Relaxed surfaces of SeTe3Ge15P8 (Pm-3n)

Miller indices refer to the conventional cell with roughly a = 10.3 Å. A slab's termination, or an adsorbate's site, needn't be the most stable one. Unless it was free, the lattice is the bulk crystal's, which may come from another functional.

A (110) slab (60 Ge, 32 P, 4 Se and 12 Te atoms), relaxed in r2SCAN+rVV10 with the first 40 atoms held:
108
Lattice="10.2956 0 0 0 14.5601 0 0 0 28.3706" pbc="T T F"
Ge 3.154 8.14 11.73
Ge 7.142 8.14 11.73
Ge 1.994 13.7 11.73
Ge 8.302 13.7 11.73
Se 5.148 0 12.59
P 3.23 2.712 12.59
P 7.065 2.712 12.59
P 1.917 4.569 12.59
P 8.378 4.569 12.59
Se 0 7.28 12.59
P 1.917 9.992 12.59
P 8.378 9.992 12.59
P 3.23 11.849 12.59
P 7.065 11.849 12.59
Ge 1.994 0.86 13.45
Ge 8.302 0.86 13.45
Ge 3.154 6.42 13.45
Ge 7.142 6.42 13.45
Ge 5.148 3.09 13.961
Ge 0 4.19 13.961
Ge 0 1.82 14.41
Ge 5.148 5.46 14.41
Te 5.148 9.1 14.41
Te 0 12.74 14.41
Ge 1.216 9.51 14.82
Ge 9.08 9.51 14.82
Ge 3.932 12.33 14.82
Ge 6.364 12.33 14.82
P 3.23 0 15.302
P 7.065 0 15.302
P 1.917 7.28 15.302
P 8.378 7.28 15.302
Ge 5.148 1.37 15.68
Ge 0 5.91 15.68
Te 2.574 3.64 16.23
Te 7.722 3.64 16.23
Ge 2.574 10.92 16.23
Ge 7.722 10.92 16.23
Ge 0 1.37 16.78
Ge 5.148 5.91 16.78
Te 3.882 0.167 6.44
Te 9.03 7.113 6.44
Ge 10.04 9.619 7.066
Ge 4.893 12.222 7.066
P 2.817 7.507 7.914
P 7.965 14.333 7.914
Ge 9.084 1.782 8.039
Ge 1.2 1.897 8.027
Ge 6.348 5.383 8.027
Ge 3.936 5.498 8.039
Ge 4.683 9.099 8.038
Ge 9.831 12.741 8.038
P 7.265 7.525 8.102
P 2.117 14.315 8.102
Te 7.924 10.767 8.445
Te 2.776 11.073 8.445
Ge 7.765 3.616 8.918
Ge 2.617 3.664 8.918
Ge 0.013 8.796 9.423
Ge 5.161 13.044 9.423
P 1.852 7.343 9.884
P 6.999 14.497 9.884
P 8.496 7.349 9.958
P 3.348 14.492 9.958
Ge 3.95 2.184 10.386
Ge 6.397 2.174 10.385
Ge 1.249 5.106 10.385
Ge 9.098 5.097 10.386
Te 0.011 1.78 10.498
Te 5.158 5.5 10.498
Ge 5.133 9.018 10.548
Ge 10.281 12.822 10.548
Ge 10.284 10.462 11.24
Ge 5.136 11.378 11.24
P 1.936 0.022 17.15
P 8.361 0.02 17.151
P 3.213 7.26 17.151
P 7.084 7.258 17.15
Ge 3.926 9.48 17.668
Ge 6.372 9.479 17.669
Ge 1.224 12.362 17.669
Ge 9.074 12.36 17.668
Ge 5.149 1.868 18.068
Ge 0.001 5.412 18.068
Te 0.002 9.089 18.268
Te 5.149 12.751 18.268
Ge 0 3.049 18.619
Ge 5.148 4.231 18.619
Ge 3.062 0.964 19.046
Ge 7.235 0.963 19.048
Ge 2.087 6.318 19.048
Ge 8.21 6.316 19.046
P 3.194 9.966 19.846
P 7.105 9.964 19.846
P 1.958 11.876 19.846
P 8.342 11.874 19.846
P 1.886 2.752 20.045
P 8.411 2.752 20.045
P 3.263 4.528 20.045
P 7.034 4.528 20.045
Se 5.149 7.412 19.995
Se 0.001 14.428 19.995
Ge 1.5 8.338 20.448
Ge 8.798 8.335 20.448
Ge 3.65 13.505 20.448
Ge 6.648 13.502 20.448
Ge 5.149 9.435 21.326
Ge 0.002 12.406 21.326

A (111) slab (120 Ge, 64 P, 8 Se and 24 Te atoms), relaxed in r2SCAN+rVV10:
216
Lattice="14.5601 0 0 0 25.2189 0 0 0 26.1483" pbc="T T F"
Ge 12.606 6.088 7.296
Ge 2.95 8.104 7.329
Ge 5.489 18.792 7.294
Ge 9.964 20.744 7.322
Ge 6.13 23.853 7.324
Ge 13.408 11.299 7.422
Se 0.07 24.96 7.413
P 8.527 3.53 7.722
Ge 11.971 17.143 7.942
P 14.492 17.19 7.893
P 14.541 3.137 8.033
Ge 3.856 4.163 8.031
P 2.799 23.464 7.985
P 11.684 23.664 8.01
Ge 8.918 7.298 8.183
P 4.551 11.148 8.152
P 9.96 11.073 8.15
P 7.21 15.714 8.175
Te 3.324 17.47 8.156
Ge 1.739 13.94 8.252
Te 5.516 0.986 8.399
Ge 1.295 19.238 8.387
Te 12.253 19.82 8.372
Te 10.882 4.209 8.514
Te 5.25 7.415 8.469
Te 12.744 13.646 8.531
Ge 9.032 1.312 8.669
Ge 2.276 6.112 8.749
P 14.375 5.247 8.795
Ge 11.357 7.651 8.853
P 2.777 9.992 8.882
P 11.835 10.095 8.882
Ge 0.888 11.606 8.902
Ge 1.274 21.905 8.908
P 9.984 22.585 8.95
Ge 8.072 24.203 8.877
Ge 2.094 2.64 8.965
Ge 9.464 15.359 8.966
P 6.937 17.747 8.978
Ge 8.8 19.291 9.044
P 4.681 22.779 8.968
Ge 11.325 0.521 9.055
Ge 8.491 9.536 9.138
Ge 5.069 20.446 9.098
Ge 13.74 23.334 9.134
Ge 2.067 0.153 9.214
Ge 3.931 13.162 9.183
Ge 13.348 1.779 9.52
Ge 6.314 10.576 9.611
Ge 9.544 12.916 9.589
P 7.517 4.088 9.732
Ge 5.978 14.432 9.746
Se 7.283 21.005 9.947
Se 14.541 8.394 10.147
P 0.004 16.787 10.053
Ge 5.107 3.96 10.222
Ge 8.266 6.274 10.369
Ge 1.383 14.926 10.525
Ge 12.24 16.515 10.45
P 0.01 25.178 10.461
P 7.295 12.608 10.55
Ge 8.668 2.357 10.822
Ge 0.888 18.853 10.763
Ge 13.697 5.378 11.049
P 2.752 6.821 11.011
P 11.836 6.881 11.108
Ge 3.056 9.199 11.082
Ge 12.35 10.68 11.107
P 0.025 11.566 11.152
P 9.944 19.462 11.198
Ge 10.428 21.876 11.196
P 7.302 24.191 11.188
Ge 3.513 0.041 11.336
Ge 6.356 17.901 11.306
P 4.536 19.46 11.277
Ge 12.856 22.167 11.34
Ge 5.036 23.362 11.254
Te 1.864 21.866 11.44
Te 1.877 3.093 11.543
Ge 12.825 3.143 11.501
Te 9.151 15.862 11.548
Ge 5.428 9.469 11.568
Ge 10.905 12.587 11.577
Te 10.876 25.177 11.585
Ge 4.992 1.951 11.748
Te 9.078 9.488 11.685
Te 3.664 12.594 11.73
Ge 5.441 15.703 11.749
P 4.602 5.748 11.802
Ge 6.476 7.256 11.831
Ge 12.346 14.521 11.939
P 11.769 18.346 11.917
Ge 13.599 19.909 11.93
Ge 10.459 3.468 12.024
P 10.008 5.819 11.957
P 0.025 13.67 12.03
P 7.233 1.033 12.068
Ge 3.027 15.972 12.094
P 2.718 18.359 12.137
Ge 0.888 6.395 12.418
Ge 12.33 8.708 12.564
Ge 1.392 10.221 12.564
Ge 8.13 18.947 12.661
Ge 5.011 21.318 12.707
Ge 8.69 22.869 12.666
P 14.558 25.188 12.724
P 7.269 12.596 12.832
Se 7.246 4.195 12.969
Se 0.035 16.82 13.18
P 0.012 8.419 13.317
P 7.282 21.046 13.424
Ge 2.269 24.916 13.442
Ge 13.71 2.069 13.488
Ge 13.151 23.366 13.482
Ge 5.888 10.795 13.585
Ge 9.51 12.307 13.584
Ge 6.392 14.62 13.731
P 4.562 2.656 14.011
Ge 4.253 5.044 14.055
P 7.255 7.345 14.118
Ge 11.381 17.547 14.125
P 0.048 19.982 14.08
Ge 8.241 1.106 14.219
P 10.071 2.67 14.231
Ge 9.495 6.494 14.21
P 11.833 15.197 14.192
Ge 0.804 13.76 14.317
P 2.679 15.268 14.346
Ge 1.839 5.313 14.399
Te 3.616 8.422 14.418
Ge 2.288 19.065 14.401
Te 12.762 11.528 14.463
Te 12.689 5.154 14.6
Ge 10.935 8.429 14.571
Ge 1.852 11.546 14.58
Te 5.403 17.923 14.605
Ge 9.015 17.873 14.648
Te 10.964 21.057 14.564
Te 5.416 24.369 14.708
Ge 0.924 3.115 14.842
Ge 3.767 20.975 14.812
Ge 8.984 24.068 14.808
P 2.744 1.556 14.871
Ge 2.245 22.873 14.894
P 11.897 1.553 14.95
P 7.255 9.45 14.996
Ge 9.491 10.336 15.041
P 10.005 14.134 15.04
P 14.538 22.043 14.96
Ge 11.412 24.358 14.952
Ge 4.224 11.816 15.066
P 4.528 14.195 15.138
Ge 8.143 15.638 15.099
Ge 13.172 18.658 15.326
Ge 6.392 2.163 15.385
Ge 5.897 6.09 15.623
P 14.545 8.407 15.598
Ge 9.6 4.501 15.698
P 7.27 21.056 15.687
Ge 13.574 14.742 15.779
Ge 2.173 17.056 15.927
Se 7.299 12.622 16.001
P 7.276 4.228 16.095
Se 14.557 0.011 16.202
Ge 1.302 6.584 16.402
P 14.323 16.927 16.417
Ge 0.966 10.439 16.538
Ge 12.296 8.1 16.559
Ge 8.492 19.236 16.628
Ge 5.214 20.863 16.935
Ge 3.349 7.854 16.965
Ge 13.349 11.479 17.011
Ge 8.1 22.901 17.014
Ge 2.211 0.57 17.051
Ge 13.04 1.725 17.104
Ge 10.515 20.495 17.093
P 0.343 3.269 17.17
Ge 12.376 5.657 17.182
Ge 6.392 9.41 17.246
Ge 5.186 18.375 17.183
P 2.599 23.456 17.18
P 11.856 23.65 17.199
Ge 6.006 24.33 17.241
P 10.005 10.921 17.266
P 4.503 11.024 17.266
Ge 10.483 13.364 17.296
Ge 13.768 22.032 17.271
Ge 5.004 14.904 17.399
P 7.465 15.769 17.354
Ge 12.808 19.704 17.48
Te 9.096 7.37 17.617
Te 10.959 16.806 17.634
Te 2.031 13.601 17.68
Te 1.764 20.029 17.749
Te 9.587 1.195 17.776
Ge 5.985 1.778 17.762
Ge 5.541 7.076 17.897
Te 3.956 3.546 17.992
P 0.07 5.302 17.973
P 2.729 9.868 17.996
P 11.88 9.943 17.998
Ge 12.922 13.718 17.965
Ge 3.424 16.853 18.118
P 7.299 17.878 18.115
P 10.156 22.57 18.139
Ge 9.869 3.873 18.206
P 4.481 22.771 18.163
P 7.348 3.826 18.255
P 13.313 17.486 18.427
Ge 8.433 9.717 18.726
Se 7.21 21.275 18.735
Ge 11.876 0.272 18.826
Ge 4.33 12.912 18.819
Ge 1.15 22.381 18.824
Ge 1.791 2.224 18.855
Ge 9.234 14.927 18.852

A (111) slab (120 Ge, 64 P, 8 Se and 24 Te atoms), relaxed in r2SCAN+rVV10:
216
Lattice="14.5601 0 0 0 25.2189 0 0 0 26.1483" pbc="T T F"
Ge 12.611 6.094 7.311
Ge 2.956 8.098 7.337
Ge 5.501 18.791 7.291
Ge 9.974 20.762 7.319
Ge 6.131 23.869 7.328
Ge 13.418 11.277 7.412
Se 0.083 24.968 7.421
P 8.532 3.545 7.738
Ge 12.029 17.244 7.862
P 14.522 17.218 7.866
P 14.539 3.138 8.044
P 2.801 23.464 7.991
P 11.689 23.681 8.012
Ge 3.854 4.176 8.055
Ge 8.922 7.293 8.201
P 4.566 11.145 8.158
P 9.966 11.065 8.151
Ge 1.761 13.934 8.242
P 7.211 15.708 8.172
Te 3.347 17.477 8.179
Te 5.517 1.005 8.4
Ge 1.317 19.247 8.382
Te 12.289 19.889 8.351
Te 10.89 4.213 8.526
Te 5.258 7.405 8.472
Te 12.738 13.617 8.514
Ge 9.036 1.321 8.675
P 14.377 5.247 8.81
Ge 2.259 6.114 8.768
Ge 11.368 7.657 8.87
P 2.789 9.991 8.882
P 11.843 10.09 8.887
Ge 0.896 11.611 8.892
Ge 1.275 21.907 8.917
P 9.985 22.6 8.948
Ge 8.072 24.215 8.881
Ge 2.096 2.638 8.973
Ge 9.481 15.366 8.954
P 6.949 17.742 8.972
Ge 8.814 19.291 9.037
P 4.686 22.784 8.971
Ge 11.328 0.53 9.064
Ge 8.495 9.536 9.142
Ge 5.083 20.451 9.09
Ge 13.741 23.339 9.144
Ge 2.061 0.152 9.215
Ge 3.943 13.159 9.184
Ge 13.347 1.788 9.538
Ge 6.324 10.584 9.627
Ge 9.549 12.92 9.576
Ge 5.982 14.433 9.741
P 7.52 4.091 9.751
Se 7.296 21.008 9.937
P 0 16.788 10.028
Se 14.557 8.391 10.107
Ge 5.107 3.962 10.243
Ge 8.269 6.274 10.389
Ge 12.233 16.519 10.389
Ge 1.378 14.931 10.506
P 0.009 25.183 10.471
P 7.301 12.615 10.553
Ge 8.675 2.358 10.833
Ge 0.884 18.845 10.754
P 2.748 6.823 11.025
Ge 13.698 5.383 11.066
P 11.834 6.881 11.124
Ge 3.061 9.2 11.083
Ge 12.356 10.682 11.11
P 0.028 11.571 11.141
P 9.945 19.466 11.193
Ge 10.428 21.884 11.192
P 7.303 24.195 11.193
Ge 3.514 0.046 11.341
Ge 6.359 17.898 11.296
P 4.537 19.459 11.266
Ge 12.857 22.163 11.339
Ge 5.035 23.364 11.259
Te 1.882 3.098 11.547
Ge 12.823 3.151 11.516
Te 1.863 21.871 11.45
Ge 5.434 9.468 11.578
Ge 10.9 12.585 11.568
Te 9.123 15.845 11.554
Te 10.878 25.177 11.592
Te 9.084 9.474 11.689
Te 3.661 12.594 11.731
Ge 5.439 15.706 11.737
Ge 4.999 1.951 11.763
P 4.602 5.753 11.818
Ge 6.483 7.257 11.853
Ge 12.334 14.533 11.906
P 11.768 18.334 11.893
Ge 13.594 19.903 11.918
Ge 10.459 3.472 12.046
P 10.009 5.819 11.978
P 0.016 13.675 12.009
P 7.238 1.033 12.078
Ge 3.025 15.967 12.077
P 2.717 18.356 12.125
Ge 0.888 6.395 12.438
Ge 12.327 8.713 12.572
Ge 1.391 10.223 12.556
Ge 8.13 18.943 12.65
Ge 5.009 21.314 12.701
Ge 8.69 22.868 12.669
P 14.558 25.192 12.732
P 7.269 12.592 12.827
Se 7.252 4.198 12.991
Se 0.029 16.818 13.157
P 0.011 8.424 13.322
P 7.282 21.043 13.416
Ge 2.271 24.921 13.448
Ge 13.71 2.073 13.498
Ge 13.15 23.367 13.479
Ge 5.89 10.793 13.592
Ge 9.514 12.302 13.576
Ge 6.392 14.621 13.711
P 4.563 2.66 14.023
Ge 4.255 5.049 14.071
P 7.264 7.341 14.139
Ge 11.382 17.543 14.103
P 0.042 19.983 14.07
Ge 8.246 1.113 14.23
Ge 9.506 6.483 14.242
P 11.831 15.197 14.17
P 10.072 2.682 14.256
Ge 0.797 13.759 14.296
P 2.678 15.262 14.33
Ge 1.841 5.31 14.411
Te 3.62 8.422 14.417
Ge 2.281 19.065 14.386
Te 12.756 11.542 14.459
Te 12.717 5.171 14.595
Ge 10.94 8.431 14.58
Ge 1.846 11.548 14.571
Te 5.399 17.918 14.601
Ge 9.017 17.865 14.632
Te 10.962 21.058 14.557
Te 5.417 24.363 14.698
Ge 3.766 20.97 14.807
Ge 8.983 24.071 14.809
P 2.744 1.557 14.882
Ge 0.921 3.117 14.852
Ge 2.245 22.87 14.889
P 11.895 1.55 14.955
P 7.252 9.444 15.008
Ge 9.484 10.334 15.039
P 10.007 14.135 15.025
P 14.537 22.04 14.956
Ge 11.412 24.35 14.957
Ge 4.219 11.816 15.065
P 4.532 14.193 15.123
Ge 8.143 15.633 15.083
Ge 13.165 18.658 15.315
Ge 6.396 2.171 15.395
Ge 5.902 6.085 15.642
P 14.539 8.4 15.596
P 7.271 21.052 15.677
Ge 9.607 4.497 15.76
Ge 13.571 14.742 15.759
Ge 2.173 17.054 15.905
Se 7.283 12.624 16.041
P 7.28 4.228 16.12
Se 14.545 0.008 16.211
Ge 1.298 6.583 16.407
P 14.32 16.925 16.397
Ge 0.956 10.432 16.521
Ge 12.292 8.096 16.573
Ge 8.493 19.228 16.61
Ge 5.219 20.864 16.933
Ge 3.337 7.857 16.964
Ge 13.345 11.48 17.006
Ge 8.099 22.896 17.004
Ge 2.198 0.565 17.058
Ge 13.026 1.725 17.111
Ge 10.512 20.486 17.084
P 0.331 3.273 17.176
Ge 12.359 5.65 17.194
Ge 5.184 18.378 17.176
P 2.594 23.451 17.178
P 11.855 23.635 17.201
Ge 6.005 24.327 17.232
Ge 6.385 9.405 17.256
P 9.997 10.925 17.262
P 4.491 11.024 17.266
Ge 10.473 13.359 17.278
P 7.463 15.769 17.339
Ge 13.769 22.02 17.268
Ge 5.021 14.901 17.381
Ge 12.804 19.695 17.473
Te 9.102 7.399 17.634
Te 10.95 16.803 17.622
Te 2.022 13.61 17.676
Te 1.763 20.011 17.749
Te 9.551 1.127 17.798
Ge 5.963 1.769 17.766
Ge 5.519 7.081 17.907
Ge 12.918 13.723 17.947
Te 3.933 3.539 17.97
P 0.069 5.307 17.977
P 2.714 9.871 17.99
P 11.874 9.951 17.998
Ge 3.426 16.84 18.093
P 7.301 17.878 18.104
P 10.151 22.553 18.137
P 4.479 22.771 18.157
P 7.318 3.798 18.282
Ge 9.812 3.771 18.286
P 13.308 17.47 18.411
Ge 8.422 9.738 18.736
Se 7.197 21.267 18.728
Ge 11.866 0.254 18.829
Ge 4.324 12.918 18.811
Ge 9.23 14.922 18.837
Ge 1.149 22.366 18.82
Ge 1.779 2.225 18.858

A (111) slab (60 Ge, 32 P, 4 Se and 12 Te atoms), relaxed in r2SCAN+rVV10 with the first 44 atoms held:
108
Lattice="14.5601 0 0 7.2801 12.6094 0 0 0 25.4905" pbc="T T F"
Se 14.56 8.406 10.551
P 7.28 4.203 10.9
Ge 2.23 0.295 11
Ge 13.19 1.784 11
Ge 6.42 10.531 11
P 14.56 5.275 11.658
Ge 16.79 6.126 11.67
Ge 11.47 7.615 11.67
P 11.849 9.972 11.658
P 17.272 9.972 11.658
Ge 15.42 11.478 11.67
Te 5.46 1.051 12.037
Ge 9.1 1.051 12.037
Ge 3.64 4.203 12.037
Te 10.92 4.203 12.037
Te 5.46 7.356 12.037
Ge 9.1 7.356 12.037
Ge 11.47 0.791 12.404
Ge 2.23 2.28 12.404
P 14.56 3.131 12.416
Ge 8.14 9.538 12.404
P 9.992 11.044 12.416
P 19.129 11.044 12.416
Ge 13.19 6.622 13.074
Ge 16.79 8.111 13.074
Ge 13.7 10.485 13.074
P 7.28 4.203 13.174
Se 0 0 13.523
P 14.56 8.406 13.872
Ge 8.14 2.124 13.973
Ge 5.05 4.498 13.973
Ge 8.651 5.987 13.973
P 2.712 1.566 14.63
P 11.849 1.566 14.63
Ge 13.7 3.072 14.642
P 7.28 9.478 14.63
Ge 19.61 10.329 14.642
Ge 10.37 11.818 14.642
Ge 12.74 5.254 15.009
Te 16.38 5.254 15.009
Te 10.92 8.406 15.009
Ge 18.2 8.406 15.009
Ge 12.74 11.559 15.009
Te 16.38 11.559 15.009
Ge 14.291 2.172 7.053
P 14.56 8.406 7.116
Ge 20.093 11.29 7.053
Ge 9.296 11.756 7.053
Se 7.28 4.203 7.934
P 0 0 8.023
P 7.268 1.13 8.45
P 4.624 5.75 8.45
P 9.948 5.73 8.45
Ge 3.133 0.706 8.75
Ge 12.382 2.36 8.75
Te 16.288 3.077 8.652
Ge 15.205 6.739 8.687
Ge 12.793 8.682 8.687
Ge 6.326 9.543 8.75
Te 9.081 9.575 8.652
Ge 15.682 9.799 8.687
Te 18.312 12.568 8.652
Ge 5.243 1.698 9.512
Ge 10.469 3.692 9.512
Ge 13.572 4.97 9.458
P 11.786 6.693 9.49
P 17.43 6.861 9.49
Ge 6.129 7.22 9.512
Ge 18.03 9.269 9.458
Ge 12.078 10.98 9.458
P 14.464 11.665 9.49
Ge 8.494 2.375 10.007
Ge 5.09 4.066 10.007
Ge 8.256 6.168 10.007
P 0 0 10.291
P 9.969 2.603 15.444
P 4.55 2.675 15.444
P 7.321 7.332 15.444
Ge 6.42 1.129 15.463
Ge 10.373 4.995 15.463
Ge 5.048 6.485 15.463
Ge 15.384 2.002 16.138
P 14.56 8.406 16.096
Ge 8.602 10.895 16.138
Ge 19.694 12.322 16.138
P 0 0 16.984
Se 7.28 4.203 17.021
Ge 13.592 6.353 16.998
Ge 16.822 8.595 16.998
Ge 13.266 10.271 16.998
Ge 15.75 5.287 17.528
Ge 11.264 8.936 17.528
Ge 16.667 10.996 17.528
P 6.983 1.03 17.729
P 10.177 5.532 17.729
P 4.681 6.047 17.729
Ge 9.015 2.421 17.857
Ge 4.869 3.592 17.857
Ge 7.956 6.597 17.857
Te 12.962 3.09 18.07
Te 19.964 9.68 18.07
Te 10.755 12.449 18.07
Ge 15.587 2.945 18.435
Ge 9.317 10.248 18.435
Ge 18.776 12.026 18.435
P 11.805 6.844 18.451
P 17.291 6.801 18.451
P 14.585 11.574 18.451

A (110) slab (90 Ge, 48 P, 6 Se and 18 Te atoms), relaxed in r2SCAN+rVV10 with the first 46 atoms held:
162
Lattice="10.2956 0 0 0 14.5601 0 0 0 36.1002" pbc="T T F"
P 1.917 0 15.339
P 8.378 0 15.339
P 3.23 7.28 15.339
P 7.065 7.28 15.339
Ge 3.932 9.51 15.82
Ge 6.364 9.51 15.82
Ge 1.216 12.33 15.82
Ge 9.08 12.33 15.82
Ge 5.148 1.82 16.23
Ge 0 5.46 16.23
Te 0 9.1 16.23
Te 5.148 12.74 16.23
Ge 0 3.09 16.68
Ge 5.148 4.19 16.68
Ge 3.154 0.86 17.19
Ge 7.142 0.86 17.19
Ge 1.994 6.42 17.19
Ge 8.302 6.42 17.19
Se 0 0 18.05
P 1.917 2.712 18.05
P 8.378 2.712 18.05
P 3.23 4.569 18.05
P 7.065 4.569 18.05
Se 5.148 7.28 18.05
P 3.23 9.992 18.05
P 7.065 9.992 18.05
P 1.917 11.849 18.05
P 8.378 11.849 18.05
Ge 1.994 8.14 18.91
Ge 8.302 8.14 18.91
Ge 3.154 13.7 18.91
Ge 7.142 13.7 18.91
Ge 5.148 10.37 19.421
Ge 0 11.47 19.421
Te 5.148 1.82 19.87
Te 0 5.46 19.87
Ge 0 9.1 19.87
Ge 5.148 12.74 19.87
Ge 1.216 2.23 20.28
Ge 9.08 2.23 20.28
Ge 3.932 5.05 20.28
Ge 6.364 5.05 20.28
P 1.917 0 20.762
P 8.378 0 20.762
P 3.23 7.28 20.762
P 7.065 7.28 20.762
Ge 2.574 3.64 7.21
Te 2.574 10.92 7.293
P 3.27 0.053 7.729
P 1.878 7.227 7.729
P 8.318 7.439 7.918
P 7.125 14.401 7.918
Ge 6.714 2.273 8.223
Ge 8.729 5.007 8.223
Te 0.367 2.049 8.439
Te 4.781 5.231 8.439
Ge 4.136 2.116 8.534
Ge 1.011 5.164 8.534
Ge 0.037 8.18 8.75
Ge 5.111 13.66 8.75
Ge 0.712 10.503 9.135
Ge 4.436 11.337 9.135
Ge 3.495 7.32 9.37
Ge 1.653 14.52 9.37
Ge 7.339 8.21 9.884
Ge 5.093 9.085 9.889
Ge 0.055 12.755 9.889
Ge 8.104 13.63 9.884
P 7.059 2.717 10.633
P 8.384 4.563 10.633
P 3.279 2.746 10.741
P 1.869 4.534 10.741
P 2.172 9.892 10.846
P 8.481 10.112 10.756
P 6.962 11.728 10.756
P 2.976 11.948 10.846
Se 5.092 0.044 10.951
Se 0.056 7.236 10.951
Ge 2.101 0.89 11.608
Ge 8.251 0.861 11.592
Ge 3.047 6.39 11.608
Ge 7.193 6.419 11.592
Ge 5.202 3.116 12.101
Ge 10.241 4.164 12.101
Ge 0.017 1.787 12.524
Ge 5.131 5.493 12.524
Te 5.079 9.093 12.51
Te 0.069 12.747 12.51
Ge 1.175 9.589 12.936
Ge 3.973 12.251 12.936
Ge 9.033 9.503 12.954
Ge 6.41 12.337 12.954
P 7.068 0.015 13.491
P 1.9 7.33 13.48
P 8.375 7.265 13.491
P 3.247 14.51 13.48
Ge 5.128 1.404 13.863
Ge 0.02 5.876 13.863
Ge 2.574 10.92 14.401
Ge 7.722 10.92 14.402
Te 2.574 3.64 14.507
Te 7.722 3.64 14.465
Ge 0.001 1.395 14.922
Ge 5.147 5.885 14.922
Ge 5.149 8.675 21.178
Ge -0.001 13.165 21.178
Te 2.574 10.92 21.635
Te 7.722 10.92 21.593
Ge 2.574 3.64 21.698
Ge 7.722 3.64 21.699
Ge 10.276 8.684 22.237
Ge 5.167 13.156 22.237
P 7.048 0.05 22.62
P 8.395 7.23 22.62
P 1.92 7.295 22.609
P 3.227 14.545 22.609
Ge 3.886 2.223 23.146
Ge 1.262 5.057 23.146
Ge 6.323 2.309 23.164
Ge 9.121 4.971 23.164
Te 10.227 1.813 23.59
Te 5.217 5.467 23.59
Ge 5.165 9.067 23.576
Ge 10.279 12.773 23.576
Ge 0.054 10.396 24
Ge 5.094 11.444 24
Ge 3.103 8.141 24.508
Ge 7.248 8.17 24.493
Ge 2.045 13.699 24.508
Ge 8.195 13.67 24.493
Se 10.24 7.325 25.149
Se 5.203 14.516 25.149
P 7.319 2.612 25.254
P 3.333 2.832 25.344
P 1.814 4.448 25.344
P 8.124 4.668 25.254
P 8.426 10.026 25.359
P 7.017 11.814 25.359
P 1.911 9.997 25.467
P 3.236 11.844 25.467
Ge 2.192 0.93 26.216
Ge 10.24 1.805 26.211
Ge 5.203 5.475 26.211
Ge 2.956 6.35 26.216
Ge 8.642 0.04 26.73
Ge 6.801 7.24 26.73
Ge 5.86 3.223 26.965
Ge 9.583 4.057 26.965
Ge 5.185 0.9 27.35
Ge 10.259 6.38 27.35
Ge 9.284 9.396 27.566
Ge 6.159 12.444 27.566
Te 5.514 9.329 27.661
Te 9.929 12.511 27.661
Ge 1.567 9.553 27.877
Ge 3.581 12.287 27.877
P 3.17 0.159 28.182
P 1.977 7.121 28.182
P 8.417 7.333 28.371
P 7.026 14.507 28.371
Te 7.722 3.64 28.807
Ge 7.722 10.92 28.89
